Relaxed point defects in YAlN2 (Pnma)

Each is one defect in a periodic cell, named by the atoms that it adds and removes. Nearby atoms may have rearranged, and its site needn't be the most stable one. Unless it was free, the lattice is the bulk crystal's, which may come from another functional.

One N vacancy (Al24N47Y24), relaxed in r2SCAN:
95
Lattice="-5.5838 -9.5519 0 0 -19.1038 0 11.1676 9.5519 10.8139" pbc="T T T"
N -1.381 -19.902 0.459
N -1.381 -16.713 0.459
N -1.361 -13.521 0.455
N -1.334 -10.338 0.47
N -1.334 -7.174 0.47
N -1.361 -3.991 0.455
Y 1.115 -10.38 1.334
Y 1.115 -7.131 1.334
Y 1.054 -16.709 1.391
Y 1.07 -13.54 1.39
Al -1.663 -8.756 1.424
Y 1.07 -3.972 1.39
Y 1.054 -0.803 1.391
Al -1.63 -21.503 1.477
Al -1.644 -18.308 1.474
Al -1.63 -15.113 1.477
Al -1.627 -11.931 1.485
Al -1.627 -5.581 1.485
N 2.495 -15.124 2.621
N 2.499 -11.944 2.619
N 2.447 -8.756 2.601
N 2.499 -5.568 2.619
N 2.495 -2.388 2.621
N 2.566 0.796 2.657
N -0.294 -21.501 2.79
N -0.288 -18.308 2.784
N -0.294 -15.114 2.79
N -0.293 -11.892 2.792
N -0.293 -5.62 2.792
Al 1.159 -18.308 3.941
Al 1.15 -15.114 3.937
Al 1.152 -11.93 3.932
Al 1.116 -8.756 3.938
Al 1.152 -5.582 3.932
Al 1.15 -2.398 3.937
Y 3.849 -13.524 4.026
Y 3.839 -10.349 4.026
Y 3.839 -7.163 4.026
Y 3.849 -3.988 4.026
Y 3.81 -0.829 4.066
Y 3.81 2.421 4.066
N 1.431 -19.903 4.954
N 1.431 -16.713 4.954
N 1.418 -13.524 4.958
N 1.418 -10.342 4.955
N 1.418 -7.169 4.955
N 1.418 -3.988 4.958
N 4.103 -15.122 5.867
N 4.103 -11.938 5.856
N 4.104 -8.756 5.858
N 4.103 -5.574 5.856
N 4.103 -2.39 5.867
N 4.12 0.796 5.852
Y 1.681 -21.496 6.794
Y 1.681 -18.308 6.793
Y 1.681 -15.12 6.794
Y 1.676 -11.941 6.796
Y 1.683 -8.756 6.798
Y 1.676 -5.571 6.796
Al 4.385 -16.716 6.886
Al 4.373 -13.528 6.882
Al 4.374 -10.35 6.876
Al 4.374 -7.161 6.876
Al 4.373 -3.984 6.882
Al 4.385 -0.796 6.886
N 5.822 -13.531 8.033
N 5.827 -10.348 8.02
N 5.827 -7.163 8.02
N 5.822 -3.981 8.033
N 5.83 -0.794 8.034
N 5.83 2.385 8.034
N 3.039 -19.899 8.187
N 3.039 -16.717 8.187
N 3.033 -13.525 8.197
N 3.04 -10.346 8.203
N 3.04 -7.166 8.203
N 3.033 -3.987 8.197
Al 7.168 -13.538 9.343
Al 7.173 -10.348 9.323
Al 7.173 -7.164 9.323
Al 7.168 -3.974 9.343
Al 7.17 -0.793 9.348
Al 7.17 2.385 9.348
Y 4.459 -18.308 9.429
Y 4.463 -15.123 9.429
Y 4.471 -11.943 9.425
Y 4.488 -8.756 9.398
Y 4.471 -5.568 9.425
Y 4.463 -2.389 9.429
N 6.92 -8.756 10.343
N 6.904 -15.128 10.371
N 6.916 -11.938 10.355
N 6.916 -5.574 10.355
N 6.904 -2.384 10.371
N 6.918 0.796 10.383
